Relaxed surfaces of HfTa3C2 (P-3m1)

Miller indices refer to the conventional cell with roughly a = 3.1 Å, c = 9.9 Å. A slab's termination, or an adsorbate's site, needn't be the most stable one. Unless it was free, the lattice is the bulk crystal's, which may come from another functional.

A (01-12) slab (10 C, 5 Hf and 15 Ta atoms), relaxed in r2SCAN:
30
Lattice="3.1366 0 0 0 11.3865 0 0 0 25.2304" pbc="T T F"
C 0 8.546 7.416
Ta 1.568 7.112 7.494
Hf 1.568 10.212 7.729
C 0 0.562 7.842
Ta 1.568 1.95 8.267
Ta 0 4.76 8.292
Ta 0 8.305 9.704
C 1.568 9.816 9.924
Hf 0 0.054 10.183
C 1.568 1.765 10.349
Ta 1.568 5.881 10.439
Ta 0 3.289 10.698
Ta 1.568 9.497 12.09
C 0 11.011 12.399
Hf 1.568 1.296 12.615
Ta 0 6.989 12.615
C 0 2.968 12.832
Ta 1.568 4.482 13.14
Ta 0 10.689 14.533
Ta 1.568 8.098 14.792
C 1.568 0.827 14.881
Hf 0 2.538 15.048
C 1.568 4.163 15.306
Ta 0 5.674 15.526
Ta 0 9.218 16.938
Ta 1.568 0.643 16.964
C 0 2.03 17.388
Hf 1.568 3.766 17.502
Ta 1.568 6.866 17.736
C 0 5.432 17.815

A (01-14) slab (12 C, 6 Hf and 18 Ta atoms), relaxed in r2SCAN:
36
Lattice="3.1366 0 0 0 14.7716 0 0 0 25.6042" pbc="T T F"
C 1.568 1.61 7.642
Ta 0 3.044 7.595
Hf 0 14.702 8.115
C 1.568 13.02 8.395
Ta 0 7.854 8.661
Ta 0 11.651 8.848
Ta 1.568 5.232 9.356
C 0 3.665 9.548
Hf 1.568 1.966 9.985
Ta 1.568 9.604 10.213
C 0 0.318 10.298
Ta 1.568 13.584 10.61
Ta 0 7.177 11.312
C 1.568 5.653 11.453
Hf 0 4.003 11.828
Ta 0 11.44 11.947
C 1.568 2.34 12.196
Ta 0 0.821 12.422
Ta 1.568 9.17 13.182
C 0 7.65 13.408
Ta 1.568 13.322 13.657
Hf 1.568 5.987 13.777
C 0 4.338 14.151
Ta 1.568 2.813 14.292
Ta 0 11.178 14.994
C 1.568 9.673 15.306
Ta 0 0.387 15.391
Hf 0 8.025 15.619
C 1.568 6.325 16.056
Ta 0 4.759 16.249
Ta 1.568 13.111 16.756
Ta 1.568 2.137 16.943
C 0 11.742 17.21
Hf 1.568 10.06 17.489
Ta 1.568 6.947 18.009
C 0 8.38 17.962

A (01-11) slab (20 C, 10 Hf and 30 Ta atoms), relaxed in r2SCAN:
60
Lattice="3.1366 0 0 0 20.738 0 0 0 28.1077" pbc="T T F"
Ta 1.568 7.587 7.811
C 0 9.001 8.049
Ta 0 5.315 8.173
Ta 0 17.646 8.182
C 1.568 19.027 8.211
Hf 1.568 10.509 8.745
Hf 0 20.642 8.79
C 1.568 1.561 9.203
C 0 12.127 9.23
Ta 0 2.88 9.828
Ta 1.568 13.397 9.936
Ta 0 8.183 10.228
Ta 1.568 5.667 10.368
Ta 0 15.971 10.441
Ta 1.568 18.481 10.46
C 1.568 9.602 10.796
C 0 19.905 10.907
Hf 1.568 0.708 11.428
Hf 0 11.126 11.406
C 0 2.32 11.897
C 1.568 12.735 11.94
Ta 1.568 3.716 12.523
Ta 0 14.135 12.593
Ta 0 6.279 12.765
Ta 1.568 8.82 12.85
Ta 1.568 16.685 12.923
Ta 0 19.198 12.986
C 0 10.215 13.481
C 1.568 20.59 13.544
Hf 0 1.423 14.054
Hf 1.568 11.792 14.054
C 1.568 2.995 14.564
C 0 13.369 14.627
Ta 0 4.387 15.121
Ta 1.568 6.899 15.185
Ta 1.568 14.765 15.258
Ta 0 17.305 15.342
Ta 0 9.45 15.515
Ta 1.568 19.868 15.585
C 0 0.526 16.21
C 1.568 10.85 16.167
Hf 1.568 2.138 16.68
Hf 0 12.459 16.702
C 0 3.679 17.2
C 1.568 13.983 17.312
Ta 1.568 5.104 17.647
Ta 0 7.613 17.667
Ta 1.568 17.918 17.74
Ta 0 15.402 17.88
Ta 1.568 10.187 18.172
Ta 0 20.704 18.28
C 1.568 1.285 18.904
C 0 11.458 18.878
Hf 0 2.943 19.318
Hf 1.568 13.076 19.363
C 1.568 4.557 19.897
Ta 0 5.939 19.926
Ta 0 18.269 19.935
C 0 14.583 20.059
Ta 1.568 15.998 20.297

A (01-15) slab (14 C, 7 Hf and 21 Ta atoms), relaxed in r2SCAN with the first 13 atoms held:
42
Lattice="3.1366 0 0 -1.5683 16.8703 0 0 0 26.7405" pbc="T T F"
Hf 0 4.374 11.759
Ta 1.568 9.574 12.334
C 1.568 2.808 12.358
Ta 1.568 13.902 12.565
Ta 0 1.361 12.795
C 0 8.127 12.771
Hf 1.568 6.561 13.37
Ta 0 11.761 13.945
C 0 4.994 13.97
Ta 0 16.089 14.176
Ta 1.568 3.548 14.407
C 1.568 10.314 14.382
Hf 0 8.748 14.982
Ta 0 2.858 7.655
C 1.568 1.465 7.892
Hf 1.568 16.767 8.57
C 0 15.163 9.051
Ta 1.568 5.156 9.179
C 0 3.735 9.55
Ta 1.568 9.889 9.632
Ta 1.568 13.834 9.603
Hf 1.568 2.132 10.182
C 0 0.549 10.718
Ta 0 7.444 10.71
Ta 0 11.822 10.98
C 1.568 5.961 11.118
Ta 0 15.994 11.196
Ta 1.568 13.981 15.544
C 1.568 7.18 15.598
Ta 0 1.378 15.813
Ta 0 5.708 15.975
C 0 12.547 16.03
Hf 1.568 10.969 16.551
Ta 0 16.141 17.112
C 0 9.365 17.205
Ta 1.568 3.414 17.333
Ta 1.568 7.857 17.641
C 1.568 14.81 17.686
Hf 0 13.197 18.17
Ta 0 5.459 18.655
C 1.568 11.606 18.846
Ta 0 10.197 19.075

A (01-13) slab (20 C, 10 Hf and 30 Ta atoms), relaxed in r2SCAN:
60
Lattice="3.1366 0 0 0 25.8106 0 0 0 25.5316" pbc="T T F"
Ta 0 4.415 8.016
C 0 0.145 8.197
C 1.568 12.836 8.288
Ta 1.568 1.595 8.384
Ta 0 14.255 8.442
C 0 22.486 8.413
Hf 1.568 24.207 8.4
C 1.568 9.429 8.53
Hf 0 11.124 8.517
Ta 1.568 21.09 8.749
Ta 0 8.017 8.767
Ta 1.568 5.794 9.815
Ta 0 18.839 9.961
C 1.568 1.758 10.454
Ta 0 3.31 10.547
C 0 14.588 10.464
Ta 1.568 16.145 10.46
Hf 0 0.052 10.587
C 1.568 24.215 10.618
C 0 11.18 10.741
Hf 1.568 12.852 10.677
Ta 0 22.687 10.694
Ta 1.568 9.645 10.818
Ta 0 7.295 11.768
Ta 1.568 20.412 11.824
C 1.568 16.326 12.578
Ta 0 17.894 12.602
C 0 3.394 12.7
Ta 1.568 4.933 12.732
C 0 0.036 12.832
Hf 1.568 1.715 12.766
Hf 0 14.621 12.766
Ta 1.568 24.308 12.799
Ta 0 11.347 12.93
C 1.568 12.915 12.953
Ta 1.568 8.829 13.707
Ta 0 21.946 13.763
Ta 1.568 19.596 14.714
Ta 0 6.554 14.838
C 0 18.061 14.791
Hf 0 3.379 14.945
C 1.568 5.027 14.914
Hf 1.568 16.389 14.855
Ta 0 0.121 14.985
C 1.568 1.673 15.077
Ta 1.568 13.096 15.071
C 0 14.653 15.068
Ta 0 10.402 15.571
Ta 1.568 23.447 15.717
Ta 1.568 8.151 16.782
Ta 0 21.224 16.764
Hf 0 18.117 17.014
C 1.568 19.812 17.002
Ta 1.568 1.835 17.147
Hf 1.568 5.034 17.131
C 0 6.755 17.119
Ta 0 14.987 17.089
C 1.568 16.406 17.243
C 0 3.285 17.334
Ta 0 24.826 17.515

A (01-13) slab (10 C, 5 Hf and 15 Ta atoms), relaxed in r2SCAN with the first 11 atoms held:
30
Lattice="3.1366 0 0 -1.5683 12.9053 0 0 0 24.7297" pbc="T T F"
C 1.568 1.666 10.47
Hf 0 0 10.659
C 0 11.239 10.849
Ta 1.568 9.729 10.911
Ta 0 7.31 11.713
Ta 1.568 4.892 12.515
C 0 3.382 12.576
Hf 1.568 1.715 12.766
C 0 0.049 12.955
Ta 0 11.444 13.017
Ta 1.568 9.026 13.819
Ta 0 4.235 7.906
C 1.568 12.894 8.273
Ta 1.568 1.442 8.391
C 1.568 9.493 8.618
Hf 0 11.19 8.567
Ta 0.001 8.074 8.844
Ta 1.569 5.728 9.673
Ta 0 3.206 10.444
Ta -0.001 6.611 14.607
C 1.568 5.119 14.732
Hf 0 3.477 14.833
Ta 0 0.225 15.133
C 1.568 1.793 15.063
Ta 0 10.686 15.744
Ta 1.568 8.27 16.62
C -0.001 6.882 16.908
Hf 1.568 5.194 16.97
Ta 1.568 2.064 17.081
C 0 3.492 17.223

A (11-26) slab (18 C, 9 Hf and 27 Ta atoms), relaxed in r2SCAN:
54
Lattice="5.4328 0 0 0 13.7362 0 0 0 25.1185" pbc="T T F"
Ta 1.076 0.766 7.914
C 2.123 12.753 7.851
Hf 2.931 10.66 8.014
C 3.833 8.453 8.13
Ta 0.117 3.339 8.544
Ta 4.577 6.573 8.563
Ta 3.804 13.522 8.811
C 4.619 11.531 8.917
Hf 0.049 9.442 9.151
Ta 2.772 2.488 9.323
C 0.895 7.284 9.27
Ta 1.773 5.354 9.695
Ta 1.003 12.345 9.721
C 1.935 10.434 9.946
Hf 2.738 8.348 10.159
C 3.626 6.264 10.405
Ta 0 1.386 10.515
Ta 4.486 4.306 10.841
Ta 3.721 11.324 10.954
C 4.606 9.376 11.172
Ta 2.686 0.359 11.448
Hf 0.01 7.301 11.426
C 0.897 5.198 11.612
Ta 1.763 3.238 11.955
Ta 1.009 10.25 11.991
C 1.859 8.301 12.304
Hf 2.716 6.216 12.559
Ta 0 13.084 12.559
C 3.573 4.13 12.814
Ta 4.424 2.181 13.128
Ta 3.669 9.194 13.163
C 4.536 7.234 13.506
Hf 5.423 5.131 13.693
Ta 2.747 12.072 13.67
C 0.827 3.056 13.947
Ta 1.711 1.108 14.164
Ta 0.946 8.125 14.278
Ta 0 11.045 14.603
C 1.807 6.167 14.714
Hf 2.695 4.083 14.959
C 3.498 1.997 15.172
Ta 4.429 0.087 15.397
Ta 3.66 7.077 15.423
C 4.538 5.148 15.848
Ta 2.66 9.944 15.796
Hf 5.384 2.99 15.967
C 0.814 0.9 16.202
Ta 1.629 12.645 16.307
Ta 0.855 5.858 16.556
Ta 5.316 9.093 16.575
C 1.6 3.979 16.988
Hf 2.501 1.771 17.105
Ta 4.356 11.666 17.204
C 3.31 13.414 17.267

A (01-16) slab (16 C, 8 Hf and 24 Ta atoms), relaxed in r2SCAN with the first 22 atoms held:
48
Lattice="3.1366 0 0 0 19.1253 0 0 0 27.657" pbc="T T F"
Ta 1.568 18.525 11.494
Hf 0 4.63 11.629
Ta 1.568 14.192 11.629
Ta 1.568 9.86 11.764
C 0 8.455 12.321
C 1.568 3.12 12.358
Ta 0 1.715 12.916
Hf 1.568 6.945 13.05
Ta 0 16.507 13.05
Ta 0 12.175 13.185
C 1.568 10.77 13.743
C 0 5.434 13.78
Ta 1.568 4.03 14.337
Hf 0 9.26 14.472
Ta 1.568 18.822 14.472
Ta 1.568 14.489 14.606
C 1.568 7.749 15.201
C 0 13.085 15.164
Ta 0 6.345 15.758
Ta 0 2.012 15.893
Hf 1.568 11.574 15.893
Ta 0 16.804 16.028
Ta 0 2.76 7.661
C 1.568 1.391 8.006
Hf 0 19.011 8.82
Ta 1.568 5.15 8.981
C 0 3.794 9.482
C 1.568 17.46 9.46
Hf 1.568 2.266 10.235
Ta 0 16.194 10.152
Ta 0 7.536 10.407
Ta 0 12.165 10.452
C 0 0.744 10.9
C 1.568 6.157 10.866
C 0 10.073 16.637
C 1.568 15.44 16.627
Ta 1.568 8.649 17.127
Ta 1.568 4.108 17.209
Hf 0 13.91 17.281
Ta 1.568 19.115 17.375
C 1.568 12.38 18.051
C 0 17.846 18.072
Ta 0 10.939 18.621
Ta 0 6.583 18.672
Hf 1.568 16.279 18.703
C 0 14.749 19.511
Ta 1.568 8.598 19.84
Ta 1.568 13.365 19.859

A (0001) slab (4 C, 2 Hf and 6 Ta atoms), relaxed in r2SCAN with the first 5 atoms held:
12
Lattice="3.1366 0 0 -1.5683 2.7164 0 0 0 32.6319" pbc="T T F"
Ta 1.568 0.905 12.743
Ta 0 0 15.125
Ta 0 1.811 17.507
C 1.568 0.905 18.717
Hf 0 0 20.128
Ta 0 1.811 7.573
C 1.568 0.905 8.699
Hf 0 0 10.127
C 0 1.811 11.55
C 0 1.811 21.545
Ta 1.568 0.905 22.757
Ta 0 0 25.106

A (01-17) slab (18 C, 9 Hf and 27 Ta atoms), relaxed in r2SCAN with the first 25 atoms held:
54
Lattice="3.1366 0 0 -1.5683 21.4872 0 0 0 28.4947" pbc="T T F"
Ta 0 21.068 11.718
C 0 8.67 11.944
Ta 0 16.753 12.139
C 1.568 3.349 12.334
Ta 0 12.439 12.56
Hf 1.568 7.212 12.772
Ta 0 1.984 12.983
C 1.568 11.074 13.209
Ta 1.568 19.157 13.404
C 0 5.753 13.599
Ta 1.568 14.843 13.825
Hf 0 9.615 14.037
Ta 1.568 4.388 14.248
C 0 13.478 14.474
Ta 1.568 0.074 14.669
C 1.568 8.157 14.864
Ta 0 17.247 15.09
Hf 1.568 12.019 15.302
Ta 0 6.792 15.513
C 1.568 15.882 15.739
Ta 0 2.478 15.934
C 0 10.56 16.129
Ta 1.568 19.65 16.355
Hf 0 14.423 16.567
Ta 1.568 9.196 16.778
Ta 0 2.669 7.669
C 1.568 1.328 8.105
Ta 1.568 5.144 8.838
Hf 1.568 21.368 9.019
C 0 3.819 9.417
C 0 19.865 9.761
Ta 0 7.582 10.087
Hf 1.568 2.349 10.271
Ta 1.568 18.647 10.536
C 1.568 6.263 10.661
C 0 0.878 11.036
Ta 1.568 14.657 11.096
Ta 1.568 10.02 11.367
Hf 0 4.789 11.512
C 0 18.324 17.043
Ta 1.568 4.666 17.104
C 1.568 12.968 17.409
Ta 1.568 0.554 17.549
Hf 1.568 16.846 17.794
Ta 0 11.575 18.003
C 1.568 20.823 18.327
Ta 0 7.401 18.444
C 0 15.367 18.669
Hf 0 19.298 19.059
Ta 1.568 13.949 19.329
Ta 1.568 9.58 19.718
C 1.568 17.824 19.966
Ta 0 16.465 20.404
Ta 0 11.762 20.708

A (01-11) slab (10 C, 5 Hf and 15 Ta atoms), relaxed in r2SCAN with the first 11 atoms held:
30
Lattice="3.1366 0 0 -1.5683 10.369 0 0 0 27.8578" pbc="T T F"
C 0 2.311 11.936
Ta 1.568 3.716 12.493
Ta 0 6.252 12.743
Ta 1.568 8.788 12.993
C 0 10.193 13.55
Hf 0 1.423 14.054
C 1.568 3.023 14.558
Ta 0 4.428 15.115
Ta 1.568 6.964 15.365
Ta 0 9.499 15.614
C 0 0.535 16.171
Ta 1.568 7.509 7.844
Ta 0 5.256 8.136
C 0 8.903 8.125
Hf 0 0.039 8.801
C 1.568 1.63 9.241
Ta 0 2.942 9.878
Ta 1.568 5.619 10.343
Ta 0 8.118 10.316
C 1.568 9.527 10.878
Hf 1.568 0.699 11.443
Hf 1.568 2.18 16.665
C 0 3.727 17.197
Ta 1.568 5.153 17.669
Ta 0 7.74 17.833
Ta 0 0.008 18.235
C 1.568 1.298 18.894
Hf 0 2.96 19.307
C 1.568 4.559 19.905
Ta 0 5.943 19.985

A (10-10) slab (10 C, 5 Hf and 15 Ta atoms), relaxed in r2SCAN:
30
Lattice="3.1366 0 0 0 10.0069 0 0 0 29.4875" pbc="T T F"
Ta 1.568 6.925 7.96
C 0 8.263 8.337
Hf 1.568 9.663 9.276
Ta 1.568 4.763 9.492
C 0 1.143 10.036
Ta 0 7.177 10.405
Ta 1.568 2.315 10.907
C 1.568 8.456 11.177
Ta 0 4.865 11.999
Hf 0 9.849 12.022
C 1.568 1.32 12.828
Ta 1.568 7.318 13.081
Ta 0 2.568 13.692
C 0 8.559 13.907
Hf 1.568 0 14.744
Ta 1.568 5.003 14.744
C 0 1.448 15.58
Ta 0 7.439 15.796
Ta 1.568 2.688 16.407
C 1.568 8.687 16.659
Hf 0 0.158 17.465
Ta 0 5.142 17.488
C 1.568 1.551 18.311
Ta 1.568 7.692 18.581
Ta 0 2.83 19.083
C 0 8.864 19.451
Ta 1.568 5.244 19.995
Hf 1.568 0.344 20.212
C 0 1.744 21.151
Ta 1.568 3.082 21.527

A (01-15) slab (28 C, 14 Hf and 42 Ta atoms), relaxed in r2SCAN:
84
Lattice="6.2733 0 0 -1.5683 16.8703 0 0 0 26.2789" pbc="T T F"
Hf 4.713 16.344 7.458
C -0.103 14.952 8.019
C 3.257 14.951 8.018
Ta 1.574 5.221 8.148
Ta 4.705 5.225 8.141
C 0.004 3.821 8.327
C 3.139 3.791 8.344
Ta 1.577 13.817 8.535
Ta 1.569 9.93 8.731
Ta 4.714 13.609 8.724
Ta 4.724 10.182 8.76
Hf 1.58 2.151 8.955
Hf 4.702 2.153 8.954
C 0.005 0.515 9.391
C 3.142 0.585 9.496
Ta 0.008 7.533 9.682
Ta 3.131 7.534 9.687
Ta 0.061 15.992 9.946
Ta 3.086 15.992 9.945
C 1.572 5.998 10.046
C 4.706 5.995 10.039
Ta 0.072 11.915 10.175
Ta 3.089 11.91 10.174
Hf 0.003 4.355 10.623
Hf 3.14 4.352 10.629
C 1.569 2.736 11.101
C 4.711 2.736 11.1
Ta 0.004 1.243 11.501
Ta 1.566 9.636 11.457
Ta 4.705 9.653 11.459
Ta 3.141 1.268 11.598
C 0 8.159 11.744
C 3.138 8.161 11.744
Ta 1.571 14.046 11.654
Ta 4.708 14.017 11.669
Hf 1.569 6.562 12.265
Hf 4.707 6.566 12.258
C 0.002 4.943 12.791
C 3.139 4.939 12.791
Ta -0.004 11.855 13.117
Ta 3.135 11.857 13.116
Ta -0.029 16.09 13.139
Ta 3.166 16.089 13.14
Ta 1.57 3.452 13.163
Ta 4.709 3.453 13.162
C 1.566 10.37 13.487
C 4.703 10.366 13.488
Hf -0.002 8.742 14.021
Hf 3.136 8.747 14.014
C 1.567 7.148 14.535
C 4.705 7.149 14.535
Ta -0.003 1.292 14.609
Ta 3.134 1.263 14.625
Ta 1.564 14.04 14.681
Ta 0 5.656 14.82
Ta 3.139 5.673 14.822
Ta 4.701 14.066 14.778
C -0.006 12.572 15.179
C 3.136 12.572 15.178
Hf 1.565 10.956 15.649
Hf 4.702 10.953 15.655
Ta 1.616 3.398 16.105
Ta 4.633 3.394 16.104
C -0.001 9.314 16.24
C 3.133 9.31 16.233
Ta 0.05 16.187 16.334
Ta 3.075 16.186 16.333
Ta 1.574 7.775 16.592
Ta 4.697 7.775 16.597
C 1.563 14.724 16.783
C 4.7 14.794 16.888
Hf 0.003 13.155 17.325
Hf 3.125 13.157 17.324
Ta -0.019 5.127 17.519
Ta 3.136 5.378 17.547
Ta -0.009 1.699 17.555
Ta 3.128 1.491 17.743
C 1.566 11.517 17.935
C 4.701 11.487 17.952
Ta 0 10.083 18.137
Ta 3.131 10.087 18.131
C 1.448 0.358 18.261
C 4.808 0.357 18.26
Hf 4.697 15.835 18.82

A (11-27) slab (20 C, 10 Hf and 30 Ta atoms), relaxed in r2SCAN with the first 24 atoms held:
60
Lattice="5.4328 0 0 2.7164 14.8546 0 0 0 25.2123" pbc="T T F"
Ta 6.338 11.984 10.67
Hf 2.716 7.9 10.845
C 7.244 10.01 10.832
C 3.622 5.79 10.858
Ta 4.527 3.816 11.021
Ta 5.433 14.748 11.373
Ta 3.622 10.825 11.726
C 0.905 4.631 11.915
Hf 5.433 6.741 11.902
C 4.527 8.851 11.888
Ta 1.811 2.657 12.077
Ta 2.716 13.589 12.43
Ta 6.338 9.666 12.783
C 1.811 7.692 12.945
C 3.622 3.472 12.971
Hf 2.716 5.582 12.958
Ta 4.527 1.498 13.134
Ta 5.433 12.43 13.486
Ta 3.622 8.507 13.839
C 0.905 2.313 14.028
Hf 5.433 4.423 14.015
C 4.527 6.533 14.001
Ta 1.811 0.339 14.19
Ta 2.716 11.271 14.543
C 6.48 9.336 7.702
Hf 5.577 11.514 7.729
C 4.765 13.619 7.715
Ta 1.04 0.537 7.879
Ta 1.792 7.467 7.949
Ta 5.558 3.136 8.6
C 3.577 8.069 8.695
C 7.267 12.321 8.679
Ta 6.465 14.322 8.687
Hf 2.707 10.233 8.806
Ta 4.482 6.122 9.002
Ta 2.802 2.154 9.346
Ta 3.65 13.087 9.539
Hf 5.402 9.064 9.727
C 4.578 11.164 9.663
C 6.3 6.949 9.754
Ta 1.794 4.936 9.968
Ta 5.449 0.956 10.453
Ta 6.362 7.351 14.874
Hf 2.742 3.259 15.143
C 1.824 5.357 15.118
C 3.576 1.152 15.208
Ta 7.21 14.051 15.345
Ta 5.359 10.219 15.557
Ta 3.689 6.225 15.902
Hf 5.446 2.084 16.055
C 4.573 4.242 16.145
Ta 4.401 12.866 16.212
C 3.604 14.852 16.183
Ta 2.699 9.056 16.462
Ta 6.312 4.884 16.923
Hf 2.576 0.815 17.137
Ta 7.11 11.752 17.098
C 1.658 2.989 17.174
C 6.122 13.548 17.175
Ta 5.343 8.158 17.259

A (11-24) slab (16 C, 8 Hf and 24 Ta atoms), relaxed in r2SCAN:
48
Lattice="5.4328 0 0 0 11.8107 0 0 0 25.4595" pbc="T T F"
C 2.044 1.165 7.493
Hf 2.763 11.001 7.989
Ta 3.597 2.137 8.228
Ta 1.916 7.762 8.177
Ta 2.714 4.969 8.613
C 3.605 8.823 8.55
C 4.529 0.28 8.654
Ta 0.921 1.285 9.202
Hf 5.42 10.096 9.299
Ta 4.514 7.015 9.462
Ta 5.31 4.112 9.624
C 0.925 8.068 9.963
C 1.839 11.287 9.972
Ta 3.645 0.53 10.715
Hf 2.722 9.311 10.703
Ta 2.557 3.282 10.817
Ta 1.771 6.209 10.806
C 3.62 7.259 11.345
C 4.58 10.482 11.356
Hf 0.01 8.474 12.043
Ta 0.963 11.554 11.979
Ta 5.376 2.518 12.069
Ta 4.47 5.373 12.104
C 0.866 6.432 12.739
C 1.85 9.692 12.72
Ta 2.773 1.796 13.391
Hf 2.706 7.65 13.417
Ta 3.679 10.751 13.355
Ta 1.754 4.57 13.481
C 3.569 5.642 14.104
C 4.529 8.865 14.114
Ta 0.159 1.031 14.642
Ta 4.504 3.783 14.745
Ta 0.946 9.915 14.653
Hf 5.427 6.814 14.757
C 0.878 4.837 15.487
C 1.792 8.056 15.497
Ta 2.84 0.201 15.836
Ta 3.635 9.109 15.998
Hf 2.729 6.029 16.161
Ta 1.796 3.029 16.258
C 3.62 4.033 16.806
Ta 0.003 11.155 16.847
C 4.545 7.302 16.909
Ta 4.553 2.177 17.232
Ta 0.801 8.363 17.282
Hf 5.387 5.123 17.47
C 0.673 3.149 17.967
